Relaxed structures from a DFT study of interstitial H in amorphous In-Ga oxide (In:Ga = 1:2)

They can include metastable forms and reference structures, such as a clean host or a free molecule. Learned potentials proposed many of the starting structures, and made any amorphous part.

A periodic cell (Ga48HIn24O108, charge +1), relaxed in r2SCAN:
181
Lattice="13.1128 0 0 0 13.1128 0 0 0 13.1128" pbc="T T T"
O 7.727 11.711 0.037
Ga 6.144 8.567 0.094
Ga 1.923 6.884 0.322
O 2.06 11.051 0.317
In 7.022 5.064 0.402
O 11.37 7.215 0.399
H 0.124 8.894 0.394
O 10.727 4.141 0.502
In 11.569 10.824 0.474
O 8.051 3.199 0.606
In 12.822 3.954 0.576
Ga 1.095 12.657 0.62
O 3.339 5.792 0.662
In 9.377 7.672 0.858
O 3.01 2.723 0.953
O 7.697 8.876 1.037
O 5.879 0.704 1.111
In 11.261 1.014 1.052
O 4.668 8.807 1.146
In 3.994 10.978 1.346
O 0.862 7.824 1.472
O 10.137 9.729 1.527
Ga 4.21 1.448 1.574
O 12.954 2.106 1.615
Ga 9.365 3.775 1.797
In 8.338 10.859 1.83
Ga 12.289 7.006 2.004
O 3.426 12.972 2.031
In 3.875 4.345 2.111
O 8.305 5.308 2.138
O 12.84 5.279 2.202
O 5.545 5.83 2.275
O 10.858 12.481 2.283
O 10.106 2.247 2.44
O 12.63 10.298 2.364
O 5.86 11.246 2.511
O 0.665 12.835 2.469
Ga 4.729 7.591 2.585
O 8.259 12.86 2.571
Ga 6.473 13.055 2.721
O 10.278 7.435 2.82
O 4.741 2.614 2.951
O 2.832 10.436 3.027
In 1.369 9.04 3.1
Ga 11.088 9.272 3.151
Ga 0.186 1.525 3.364
O 3.094 7.391 3.388
Ga 12.271 11.846 3.422
O 2.366 4.144 3.572
Ga 0.625 4.679 3.64
Ga 6.881 5.364 3.57
O 12.555 8.082 3.589
In 9.758 0.715 3.83
O 5.879 8.423 3.785
O 8.092 10.112 3.825
In 2.35 12.398 3.756
Ga 6.234 10.208 4.011
O 12.78 3.182 4.136
O 7.115 3.598 4.055
O 1.813 1.329 4.33
O 12 0.476 4.371
O 6.007 0.559 4.396
Ga 9.64 6.614 4.379
O 10.817 10.611 4.416
O 7.821 6.635 4.55
Ga 5.745 2.412 4.59
O 10.014 4.821 4.632
Ga 2.625 2.854 4.92
O 0.375 11.462 4.947
O 5.434 5.835 5.031
O 0.474 5.851 4.969
Ga 9.103 11.012 5.041
Ga 11.314 3.566 5.173
Ga 3.06 7.42 5.245
O 1.569 8.582 5.306
O 8.664 12.763 5.284
O 10.048 2.24 5.407
Ga 6.281 7.475 5.415
O 4.321 3.196 5.577
O 10.512 7.682 5.629
O 6.047 11.014 5.644
O 2.929 11.778 5.593
In 8.444 3.487 5.686
In 12.676 7.559 5.651
O 4.551 8.268 5.997
Ga 6.976 0.123 6.176
O 6.838 2.073 6.289
Ga 4.367 4.974 6.272
O 2.774 5.919 6.281
In 12.716 12.868 6.275
In 1.544 10.312 6.438
O 1.737 3.441 6.452
Ga 4.488 11.54 6.461
O 12.172 4.211 6.641
Ga 0.931 5.118 6.639
O 9.122 10.254 6.76
O 7.248 7.962 6.951
Ga 10.542 8.996 6.991
O 7.67 4.7 7.127
O 12.389 9.068 7.109
O 5.076 13.095 7.198
O 13.107 6.49 7.517
O 10.963 12.794 7.484
O 13.055 1.318 7.565
O 3.501 10.361 7.627
Ga 4.624 8.819 7.736
O 7.767 12.5 7.751
Ga 7.609 9.568 7.856
Ga 1.307 2.473 7.981
O 4.968 4.786 7.964
In 8.471 6.373 7.963
O 0.952 11.604 7.964
In 6.364 3.251 8.16
O 9.695 8.004 8.325
Ga 9.487 11.803 8.294
Ga 11.777 4.329 8.406
O 5.914 9.94 8.447
Ga 4.126 0.677 8.636
Ga 11.569 0.998 8.671
O 8.15 2.318 8.744
O 10.03 5.006 8.665
O 4.372 7.36 8.725
Ga 0.12 7.879 8.727
O 1.633 8.935 8.654
O 2.701 1.724 8.756
O 0.497 3.973 8.848
O 10.851 10.492 8.826
O 11.076 2.678 9.086
Ga 2.402 10.728 9.223
O 5.56 1.605 9.367
Ga 9.398 3.402 9.375
O 8.488 10.236 9.363
In 12.623 11.232 9.437
In 7.404 0.496 9.509
Ga 5.381 5.851 9.504
O 7.177 6.627 9.646
Ga 10.148 9.023 9.822
O 3.664 12.323 9.823
O 9.407 12.972 9.845
O 11.945 8.417 10.046
O 0.952 6.723 10.143
O 12.085 0.02 10.166
O 6.077 4.12 10.196
In 2.869 7.695 10.157
In 5.293 10.623 10.397
O 3.458 9.75 10.485
O 1.126 10.934 10.642
In 0.876 4.647 10.797
O 6.69 12.095 10.786
O 4.253 6.284 10.935
O 11.697 5.306 10.997
Ga 5.55 2.658 11.188
O 9.201 3.56 11.188
O 2.829 3.936 11.321
Ga 7.757 7.242 11.268
Ga 10.609 12.873 11.261
O 9.171 8.514 11.358
In 8.263 10.591 11.472
O 6.493 9.307 11.55
Ga 3.489 12.966 11.595
O 7.033 1.432 11.679
In 12.45 7.206 11.673
O 4.166 1.576 11.779
O 10.361 11.124 11.834
Ga 10.229 4.892 11.991
O 0.536 2.974 12.086
Ga 1.622 9.907 12.077
Ga 4.031 5.024 12.183
O 2.256 8.185 12.184
Ga 8.593 2.206 12.314
Ga 2.351 2.408 12.339
O 1.988 0.516 12.438
O 8.861 6.084 12.447
O 10.027 1.049 12.475
O 4.694 11.856 12.53
O 6.449 6.853 12.578
Ga 6.38 12.875 12.616
O 0.644 5.757 12.709
O 12.938 9.353 12.676
O 5.375 3.946 12.835
O 12.454 12.63 13.076

A periodic cell (Ga48HIn24O108, charge +1), relaxed in HSE06:
181
Lattice="13.1128 0 0 0 13.1128 0 0 0 13.1128" pbc="T T T"
O 7.704 11.681 0.041
Ga 6.158 8.576 0.101
Ga 1.918 6.89 0.31
O 2.062 11.064 0.314
In 7.016 5.072 0.394
O 11.378 7.234 0.397
H 0.094 8.889 0.398
O 10.713 4.155 0.519
In 11.56 10.836 0.49
O 8.044 3.214 0.576
In 12.798 3.966 0.567
Ga 1.086 12.658 0.61
O 3.322 5.784 0.653
In 9.395 7.681 0.858
O 3.034 2.722 0.951
O 7.719 8.869 1.033
O 5.891 0.702 1.119
In 11.249 1.016 1.051
O 4.691 8.822 1.159
In 3.99 10.993 1.353
O 0.866 7.829 1.469
O 10.144 9.736 1.543
Ga 4.232 1.457 1.58
O 12.915 2.124 1.615
Ga 9.34 3.766 1.785
In 8.34 10.849 1.828
Ga 12.29 7.014 2.004
In 3.864 4.349 2.106
O 8.274 5.286 2.133
O 3.458 12.983 2.053
O 12.847 5.289 2.186
O 5.519 5.837 2.289
O 10.863 12.494 2.283
O 10.065 2.231 2.422
O 12.632 10.315 2.373
O 5.847 11.247 2.523
O 0.671 12.856 2.463
Ga 4.735 7.603 2.595
O 8.257 12.835 2.572
Ga 6.475 13.043 2.725
O 10.299 7.428 2.81
O 4.75 2.634 2.943
O 2.793 10.464 3.009
In 1.378 9.036 3.091
Ga 11.103 9.286 3.155
Ga 0.179 1.546 3.35
O 3.099 7.434 3.4
Ga 12.278 11.865 3.412
O 2.355 4.152 3.559
Ga 0.617 4.691 3.629
Ga 6.87 5.366 3.568
O 12.566 8.097 3.587
In 2.353 12.429 3.742
In 9.742 0.713 3.814
O 5.88 8.429 3.8
O 8.097 10.125 3.825
Ga 6.244 10.209 4.012
O 12.769 3.2 4.125
O 7.107 3.607 4.07
O 11.988 0.499 4.35
O 1.804 1.352 4.311
O 6.033 0.576 4.393
Ga 9.642 6.609 4.364
O 10.818 10.62 4.415
O 7.826 6.64 4.525
Ga 5.741 2.418 4.587
O 10.004 4.822 4.631
Ga 2.613 2.871 4.915
O 5.457 5.832 5.037
O 0.459 5.864 4.954
Ga 9.108 11.013 5.048
O 0.363 11.514 4.97
Ga 11.303 3.576 5.163
Ga 3.062 7.443 5.254
O 1.574 8.618 5.316
O 8.674 12.764 5.277
O 10.036 2.25 5.383
Ga 6.293 7.469 5.417
O 4.31 3.204 5.559
O 10.531 7.666 5.607
O 6.05 11.016 5.634
O 2.959 11.798 5.56
In 8.436 3.487 5.678
In 12.697 7.583 5.655
O 4.563 8.247 6.01
Ga 6.991 0.139 6.182
O 2.779 5.915 6.244
In 12.649 12.909 6.244
O 6.836 2.081 6.295
Ga 4.372 4.978 6.261
O 1.719 3.446 6.448
In 1.579 10.379 6.395
Ga 4.503 11.541 6.453
O 12.166 4.213 6.632
Ga 0.93 5.126 6.609
O 9.139 10.242 6.764
O 7.27 7.935 6.949
Ga 10.521 8.951 6.97
O 12.352 9.042 7.136
O 7.718 4.672 7.156
O 5.084 13.085 7.205
O 0.035 6.496 7.497
O 10.97 12.771 7.507
O 13.058 1.29 7.578
O 3.508 10.35 7.597
Ga 4.621 8.808 7.746
O 7.789 12.521 7.75
O 4.997 4.788 7.94
Ga 7.632 9.53 7.866
Ga 1.3 2.468 7.975
In 8.467 6.353 7.994
O 1.003 11.559 7.993
In 6.365 3.244 8.166
O 9.654 8.017 8.326
Ga 9.486 11.783 8.329
Ga 11.772 4.29 8.393
O 5.933 9.908 8.441
Ga 4.13 0.663 8.64
Ga 11.569 0.98 8.687
O 2.712 1.719 8.703
O 10.048 5.003 8.688
O 4.363 7.345 8.723
Ga 0.13 7.857 8.736
O 1.645 8.897 8.694
O 8.132 2.319 8.782
O 0.47 3.934 8.871
O 10.87 10.511 8.918
O 11.049 2.655 9.052
Ga 2.407 10.686 9.218
O 5.564 1.593 9.363
Ga 9.392 3.402 9.377
O 8.491 10.255 9.353
In 12.655 11.258 9.433
In 7.401 0.486 9.508
Ga 5.37 5.844 9.499
O 7.175 6.613 9.661
Ga 10.17 9.01 9.823
O 3.67 12.322 9.83
O 9.404 12.975 9.856
O 11.933 8.341 10.045
O 12.08 0.016 10.183
O 6.047 4.108 10.182
O 0.957 6.69 10.152
In 2.867 7.689 10.161
O 3.508 9.729 10.434
In 5.317 10.611 10.377
O 1.138 10.906 10.645
In 0.877 4.632 10.801
O 6.691 12.085 10.786
O 4.245 6.276 10.931
O 11.693 5.274 11.042
Ga 5.548 2.646 11.181
O 9.201 3.555 11.187
O 2.821 3.933 11.325
Ga 7.749 7.259 11.273
O 9.165 8.525 11.337
Ga 10.599 12.869 11.271
In 8.267 10.591 11.469
O 6.508 9.305 11.553
Ga 3.494 12.964 11.594
O 7.026 1.419 11.684
In 12.44 7.163 11.67
O 4.158 1.579 11.766
O 10.331 11.147 11.885
Ga 10.207 4.886 12.005
O 0.546 2.986 12.109
Ga 1.579 9.907 12.105
Ga 4.025 5.019 12.178
O 2.248 8.202 12.179
Ga 8.584 2.201 12.303
Ga 2.356 2.407 12.348
O 1.997 0.518 12.446
O 10.027 1.058 12.477
O 8.863 6.103 12.454
O 4.691 11.869 12.546
O 6.455 6.862 12.588
Ga 6.378 12.862 12.624
O 0.642 5.761 12.71
O 12.917 9.369 12.695
O 5.382 3.961 12.821
O 12.447 12.63 13.088

A periodic cell (Ga48HIn24O108, charge -1), relaxed in r2SCAN:
181
Lattice="13.1128 0 0 0 13.1128 0 0 0 13.1128" pbc="T T T"
Ga 6.161 8.585 0.046
O 7.721 11.739 0.022
Ga 1.944 6.908 0.333
O 1.998 11.05 0.331
O 10.764 4.049 0.438
In 6.995 5.059 0.4
In 11.642 10.638 0.353
O 11.293 7.291 0.476
O 8.071 3.229 0.596
O 3.39 5.815 0.634
Ga 1.037 12.659 0.617
In 12.873 4.002 0.766
O 3.056 2.724 0.948
In 9.294 7.591 0.98
O 7.698 8.909 1.009
O 5.895 0.729 1.09
In 11.226 1.001 1.062
O 4.697 8.81 1.118
In 3.978 10.98 1.314
O 10.127 9.796 1.497
Ga 4.24 1.471 1.595
O 12.929 2.03 1.629
O 0.948 7.651 1.647
Ga 9.419 3.818 1.759
H 1.337 4.448 1.819
In 8.356 10.904 1.812
Ga 12.307 7.033 2.003
O 8.363 5.369 2.09
O 3.499 12.975 2.077
In 3.756 4.389 2.175
O 5.594 5.806 2.22
O 12.616 10.328 2.338
O 12.275 5.291 2.442
O 10.841 12.563 2.406
O 10.097 2.284 2.45
Ga 4.778 7.582 2.542
O 5.864 11.242 2.477
O 0.7 12.82 2.479
O 8.248 12.894 2.561
Ga 6.46 13.052 2.703
O 4.772 2.671 2.935
O 10.086 7.612 2.941
O 2.844 10.412 3.002
In 1.289 9.109 3.075
Ga 11.02 9.325 3.128
Ga 0.222 1.516 3.381
Ga 0.695 4.722 3.417
O 3.184 7.314 3.359
Ga 12.283 11.863 3.436
Ga 6.885 5.342 3.547
O 12.462 8.14 3.584
In 9.781 0.738 3.842
O 2.499 4.242 3.827
O 5.918 8.416 3.759
O 8.1 10.148 3.811
In 2.373 12.373 3.76
O 7.157 3.584 4.02
Ga 6.244 10.208 3.981
O 12.911 3.209 4.109
O 1.867 1.314 4.339
O 12.086 0.489 4.433
O 5.987 0.566 4.372
Ga 9.631 6.609 4.412
O 10.809 10.624 4.438
Ga 5.761 2.421 4.565
O 10.019 4.815 4.633
O 7.809 6.582 4.561
O 0.523 5.849 4.849
O 0.381 11.41 4.932
Ga 2.638 2.826 5.003
O 5.43 5.797 4.982
Ga 9.099 11.044 5.04
Ga 11.393 3.599 5.071
Ga 3.079 7.405 5.189
O 1.584 8.559 5.235
O 8.655 12.79 5.272
O 10.134 2.258 5.381
Ga 6.272 7.442 5.387
O 4.366 3.132 5.642
In 8.5 3.469 5.646
In 12.669 7.507 5.598
O 6.033 11.056 5.587
O 2.895 11.723 5.601
O 10.492 7.543 5.769
O 4.57 8.247 5.978
Ga 6.966 0.116 6.159
Ga 4.36 4.95 6.232
O 6.88 2.064 6.251
O 2.798 5.937 6.278
In 12.792 12.838 6.31
Ga 4.476 11.526 6.429
O 1.789 3.437 6.546
Ga 0.983 5.118 6.505
In 1.498 10.225 6.468
O 12.23 4.219 6.579
O 9.148 10.273 6.751
O 7.247 7.897 6.915
Ga 10.571 9.017 6.955
O 12.402 9.07 7.001
O 7.726 4.663 7.101
O 5.059 13.087 7.172
O 0.069 6.468 7.46
O 10.977 12.773 7.459
O 13.059 1.315 7.602
O 3.561 10.335 7.617
Ga 4.687 8.789 7.727
O 7.785 12.548 7.739
O 5.011 4.799 7.911
In 8.512 6.356 7.895
Ga 7.753 9.426 7.914
O 0.946 11.626 7.922
Ga 1.292 2.481 8.062
In 6.37 3.238 8.099
Ga 11.809 4.301 8.337
O 9.507 8.161 8.291
Ga 9.5 11.808 8.29
O 6.029 9.862 8.416
Ga 4.133 0.667 8.627
O 10.081 5.035 8.63
O 1.602 8.971 8.567
Ga 11.535 0.972 8.666
O 8.156 2.344 8.726
O 4.392 7.326 8.705
Ga 0.18 7.797 8.732
O 2.687 1.679 8.793
O 10.929 10.5 8.84
O 0.452 3.936 8.943
O 11.054 2.675 9.009
Ga 2.473 10.679 9.212
O 5.574 1.6 9.328
Ga 9.405 3.436 9.335
O 8.533 10.354 9.37
In 7.442 0.522 9.5
Ga 5.42 5.836 9.474
In 12.7 11.249 9.473
O 7.234 6.6 9.616
Ga 10.19 9.056 9.812
O 3.698 12.306 9.813
O 9.481 13.062 9.797
O 11.88 8.234 9.909
O 6.093 4.104 10.131
O 12.112 0.029 10.18
O 1.024 6.753 10.157
In 2.936 7.677 10.199
O 3.588 9.675 10.347
In 5.356 10.647 10.305
O 1.244 10.937 10.634
O 6.702 12.133 10.773
In 0.78 4.69 10.879
O 4.319 6.262 10.934
O 11.714 5.391 11.001
Ga 5.551 2.66 11.15
O 9.234 3.567 11.153
Ga 7.846 7.174 11.245
O 2.771 3.966 11.335
O 9.179 8.514 11.298
Ga 10.623 12.871 11.265
O 6.493 9.36 11.531
In 8.27 10.579 11.488
Ga 3.466 12.976 11.58
O 7.043 1.457 11.658
O 4.136 1.593 11.717
In 12.409 7.32 11.744
O 10.338 11.123 11.797
Ga 10.283 4.877 11.979
O 0.506 3.027 12.188
Ga 4.026 5.002 12.173
O 2.332 8.238 12.231
Ga 1.455 9.863 12.154
Ga 8.603 2.235 12.296
Ga 2.312 2.433 12.363
O 8.902 6.057 12.438
O 12.825 9.332 12.386
O 1.971 0.525 12.456
O 10.007 1.039 12.475
O 4.675 11.883 12.526
O 6.515 6.871 12.552
Ga 6.371 12.891 12.597
O 5.405 3.926 12.746
O 0.583 5.856 12.756
O 12.391 12.568 13.103

A periodic cell (Ga48HIn24O108, charge -1), relaxed in HSE06:
181
Lattice="13.1128 0 0 0 13.1128 0 0 0 13.1128" pbc="T T T"
O 7.706 11.711 0.015
O 12.391 12.56 0.01
Ga 6.182 8.589 0.053
Ga 1.953 6.915 0.333
O 2.005 11.063 0.311
In 6.989 5.064 0.408
In 11.648 10.634 0.351
O 10.769 4.065 0.456
O 11.308 7.322 0.481
O 8.07 3.244 0.565
O 3.38 5.799 0.632
Ga 1.037 12.659 0.618
In 12.874 3.995 0.773
O 3.081 2.722 0.936
In 9.315 7.602 0.976
O 7.724 8.904 1.004
O 5.895 0.721 1.099
In 11.217 0.991 1.068
O 4.726 8.814 1.129
In 3.973 10.993 1.32
O 10.138 9.811 1.5
Ga 4.247 1.469 1.607
O 12.896 2.032 1.643
O 0.97 7.667 1.65
Ga 9.405 3.806 1.747
H 1.334 4.42 1.804
In 8.364 10.899 1.801
Ga 12.334 7.047 1.991
O 8.34 5.343 2.093
O 3.504 12.979 2.097
In 3.743 4.38 2.17
O 5.58 5.806 2.227
O 12.616 10.337 2.342
O 10.058 2.264 2.431
O 12.299 5.31 2.427
O 10.847 12.582 2.428
O 5.843 11.246 2.488
O 0.703 12.828 2.48
Ga 4.788 7.588 2.553
O 8.247 12.87 2.559
Ga 6.464 13.042 2.706
O 4.766 2.679 2.935
O 10.08 7.617 2.932
O 2.813 10.431 2.977
In 1.282 9.122 3.076
Ga 11.022 9.328 3.125
Ga 0.21 1.52 3.39
Ga 0.679 4.723 3.424
O 3.197 7.333 3.369
Ga 12.286 11.87 3.44
Ga 6.873 5.343 3.549
O 12.463 8.145 3.572
In 9.775 0.738 3.837
O 2.481 4.24 3.808
O 5.917 8.42 3.779
O 8.094 10.166 3.801
In 2.364 12.382 3.76
O 7.138 3.591 4.038
Ga 6.245 10.211 3.979
O 12.89 3.216 4.109
O 1.862 1.328 4.333
O 12.09 0.493 4.447
O 6.01 0.58 4.371
Ga 9.625 6.6 4.391
O 10.799 10.622 4.429
Ga 5.749 2.423 4.567
O 10.01 4.811 4.625
O 7.808 6.579 4.552
O 0.513 5.858 4.849
O 0.372 11.424 4.937
Ga 2.622 2.841 5.003
O 5.442 5.799 4.992
Ga 9.097 11.046 5.035
Ga 11.38 3.604 5.08
Ga 3.081 7.417 5.192
O 1.587 8.576 5.23
O 8.656 12.791 5.264
O 10.114 2.267 5.362
Ga 6.278 7.44 5.396
O 4.35 3.142 5.63
In 8.49 3.475 5.633
In 12.678 7.524 5.591
O 6.02 11.053 5.581
O 2.895 11.702 5.581
O 10.503 7.524 5.735
O 4.573 8.231 5.998
Ga 6.974 0.129 6.162
Ga 4.365 4.955 6.23
O 6.874 2.072 6.262
O 2.803 5.935 6.26
In 12.776 12.835 6.316
Ga 4.47 11.529 6.42
O 1.768 3.449 6.544
Ga 0.982 5.135 6.498
In 1.485 10.237 6.463
O 12.215 4.238 6.583
O 9.148 10.259 6.741
O 7.266 7.882 6.921
Ga 10.548 8.987 6.909
O 12.365 9.089 6.965
O 7.777 4.638 7.132
O 5.05 13.081 7.171
O 0.1 6.498 7.443
O 10.979 12.76 7.482
O 13.056 1.313 7.604
O 3.562 10.342 7.615
Ga 4.669 8.785 7.74
O 7.795 12.556 7.735
O 5.049 4.805 7.894
In 8.514 6.346 7.92
Ga 7.748 9.423 7.904
O 0.915 11.645 7.89
Ga 1.284 2.486 8.059
In 6.379 3.23 8.107
Ga 11.799 4.276 8.337
O 9.523 8.146 8.276
Ga 9.502 11.796 8.314
O 6.025 9.839 8.421
O 1.581 9.004 8.53
Ga 4.131 0.658 8.63
Ga 11.543 0.966 8.671
O 10.091 5.032 8.662
O 4.386 7.319 8.719
Ga 0.21 7.786 8.745
O 2.689 1.676 8.75
O 8.139 2.339 8.774
O 10.933 10.513 8.907
O 11.031 2.659 8.986
O 0.432 3.925 8.961
Ga 2.483 10.657 9.21
O 5.577 1.586 9.322
Ga 9.4 3.434 9.341
O 8.526 10.348 9.35
In 7.432 0.505 9.497
Ga 5.426 5.824 9.475
In 12.713 11.273 9.455
O 7.244 6.579 9.632
Ga 10.215 9.026 9.793
O 3.692 12.301 9.821
O 9.456 13.039 9.817
O 11.896 8.197 9.907
O 6.073 4.087 10.12
O 1.066 6.752 10.148
O 12.095 0.026 10.188
In 2.967 7.66 10.232
O 3.606 9.656 10.325
In 5.367 10.631 10.3
O 1.245 10.918 10.612
O 6.69 12.124 10.77
In 0.777 4.696 10.887
O 4.341 6.251 10.945
O 11.726 5.396 11.032
Ga 5.555 2.647 11.148
O 9.255 3.563 11.159
O 2.76 3.975 11.338
Ga 7.864 7.168 11.252
O 9.181 8.517 11.266
Ga 10.607 12.866 11.271
O 6.5 9.369 11.54
In 8.277 10.578 11.469
Ga 3.467 12.98 11.583
O 7.039 1.445 11.666
O 4.122 1.601 11.692
In 12.412 7.321 11.753
O 10.316 11.139 11.839
Ga 10.29 4.875 11.992
O 0.513 3.043 12.2
Ga 4.026 4.989 12.175
O 2.338 8.249 12.234
Ga 1.452 9.869 12.15
Ga 8.602 2.23 12.286
Ga 2.315 2.436 12.363
O 8.927 6.073 12.447
O 12.827 9.336 12.382
O 1.975 0.53 12.464
O 10.01 1.043 12.48
O 4.669 11.899 12.541
O 6.542 6.875 12.563
Ga 6.371 12.877 12.604
O 5.418 3.934 12.734
O 0.59 5.879 12.751

A periodic cell (Ga48HIn24O108, charge +1), relaxed in r2SCAN:
181
Lattice="13.1128 0 0 0 13.1128 0 0 0 13.1128" pbc="T T T"
O 7.768 11.756 0.017
O 12.429 12.587 0.036
Ga 6.164 8.594 0.096
Ga 2.017 6.944 0.273
In 7.013 5.069 0.441
O 1.941 11.011 0.367
O 11.374 7.223 0.48
In 11.8 10.642 0.46
In 12.823 3.918 0.569
O 10.729 4.151 0.571
O 3.383 5.791 0.635
O 8.052 3.219 0.678
Ga 1.117 12.692 0.673
O 3.003 2.735 0.918
In 9.363 7.673 0.917
O 7.742 8.976 0.966
O 5.824 0.682 1.109
O 4.678 8.794 1.14
In 11.247 0.954 1.162
In 3.945 10.957 1.311
O 1.016 7.828 1.493
O 10.202 9.771 1.456
Ga 4.159 1.432 1.562
O 12.955 2.067 1.634
In 8.457 10.947 1.809
Ga 9.38 3.794 1.877
Ga 12.508 7.009 1.902
O 3.282 12.973 1.935
In 3.854 4.337 2.106
O 12.906 5.249 2.164
O 8.305 5.335 2.169
O 5.546 5.8 2.258
O 12.649 10.269 2.424
O 10.797 12.469 2.433
O 10.11 2.247 2.504
O 5.795 11.26 2.493
O 0.616 12.816 2.516
Ga 4.738 7.579 2.579
O 8.229 12.921 2.562
Ga 6.441 13.042 2.721
O 4.698 2.583 2.947
O 10.027 7.602 2.915
O 2.858 10.428 3.037
In 1.358 9.067 3.109
Ga 11.041 9.225 3.128
Ga 0.177 1.489 3.403
O 3.121 7.373 3.395
O 12.491 7.995 3.529
Ga 12.247 11.806 3.499
O 2.373 4.111 3.582
Ga 0.633 4.646 3.629
Ga 6.842 5.327 3.582
O 5.922 8.4 3.758
O 8.102 10.166 3.773
In 2.332 12.369 3.757
In 9.744 0.717 3.886
O 7.09 3.554 4.031
Ga 6.243 10.202 3.955
O 12.784 3.16 4.145
O 1.818 1.299 4.348
Ga 9.586 6.537 4.335
O 5.972 0.534 4.399
O 12.018 0.454 4.46
O 10 4.733 4.478
O 10.804 10.515 4.457
Ga 5.719 2.376 4.58
O 7.786 6.531 4.621
Ga 2.622 2.826 4.932
O 0.492 5.84 4.935
O 5.387 5.81 4.998
Ga 9.094 11.008 5.046
O 0.38 11.405 4.959
Ga 11.307 3.547 5.161
Ga 3.059 7.404 5.239
O 1.546 8.563 5.284
O 8.648 12.75 5.303
Ga 6.255 7.448 5.398
O 10.057 2.219 5.472
O 4.316 3.161 5.591
In 12.668 7.538 5.622
O 6.062 10.998 5.597
O 2.921 11.764 5.595
In 8.43 3.451 5.651
O 10.485 7.438 5.698
O 4.55 8.258 5.985
Ga 6.97 0.108 6.212
O 6.837 2.054 6.283
Ga 4.358 4.949 6.264
O 2.777 5.901 6.273
In 12.787 12.831 6.333
Ga 4.505 11.516 6.403
O 1.718 3.424 6.456
In 1.555 10.271 6.472
O 12.133 4.271 6.614
Ga 0.954 5.119 6.606
Ga 10.457 8.896 6.825
O 9.158 10.258 6.77
O 7.224 7.904 6.929
O 7.698 4.654 7.113
O 12.251 9.068 7.08
O 5.105 13.058 7.179
O 0.075 6.517 7.46
O 12.983 1.363 7.567
O 3.561 10.337 7.594
O 11.046 12.633 7.627
Ga 4.693 8.786 7.739
O 7.825 12.578 7.794
O 4.986 4.762 7.943
In 8.457 6.341 7.926
Ga 7.732 9.45 7.904
O 0.95 11.719 7.865
Ga 1.279 2.466 7.995
In 6.364 3.227 8.139
O 9.467 8.156 8.268
Ga 11.761 4.312 8.382
O 6.02 9.87 8.43
Ga 9.492 11.813 8.421
O 1.526 9.065 8.549
Ga 4.144 0.66 8.605
Ga 11.517 1.006 8.69
O 2.672 1.649 8.711
O 10.043 5.065 8.719
O 4.373 7.291 8.669
Ga 0.15 7.839 8.72
O 8.152 2.363 8.781
O 0.472 3.976 8.858
O 11.029 2.698 9.07
Ga 2.526 10.683 9.213
O 5.561 1.595 9.353
Ga 9.379 3.462 9.422
O 8.534 10.374 9.356
In 7.438 0.544 9.549
Ga 5.407 5.825 9.488
O 10.961 10.585 9.482
In 12.804 11.407 9.463
O 7.206 6.611 9.649
Ga 10.222 8.896 9.799
O 3.729 12.299 9.795
O 9.491 0.002 9.887
O 11.812 7.986 9.881
O 1.044 6.758 10.116
O 12.162 0.155 10.237
O 6.084 4.104 10.177
In 2.946 7.662 10.173
O 3.629 9.635 10.281
In 5.363 10.643 10.32
O 1.337 11.023 10.639
In 0.863 4.687 10.806
O 6.708 12.122 10.797
O 4.329 6.28 10.951
H 10.709 10.858 11.01
O 11.755 5.286 11.111
Ga 5.548 2.653 11.184
O 9.214 3.581 11.242
O 2.832 3.943 11.287
Ga 7.782 7.22 11.279
O 9.169 8.546 11.309
Ga 10.683 13.064 11.316
O 6.486 9.303 11.53
In 8.219 10.562 11.482
Ga 3.463 12.938 11.565
O 7.038 1.45 11.703
O 4.149 1.559 11.741
In 12.472 7.262 11.732
O 10.35 11.249 11.875
O 0.548 2.985 12.076
Ga 10.258 4.904 12.056
Ga 1.435 9.884 12.124
Ga 4.048 4.999 12.168
O 2.332 8.273 12.16
Ga 2.357 2.401 12.301
O 12.772 9.375 12.252
O 1.966 0.504 12.414
Ga 8.577 2.243 12.375
O 8.899 6.118 12.471
O 4.668 11.834 12.513
O 10.032 1.107 12.575
O 6.493 6.87 12.612
Ga 6.362 12.871 12.624
O 0.699 5.823 12.709
O 5.399 3.925 12.812
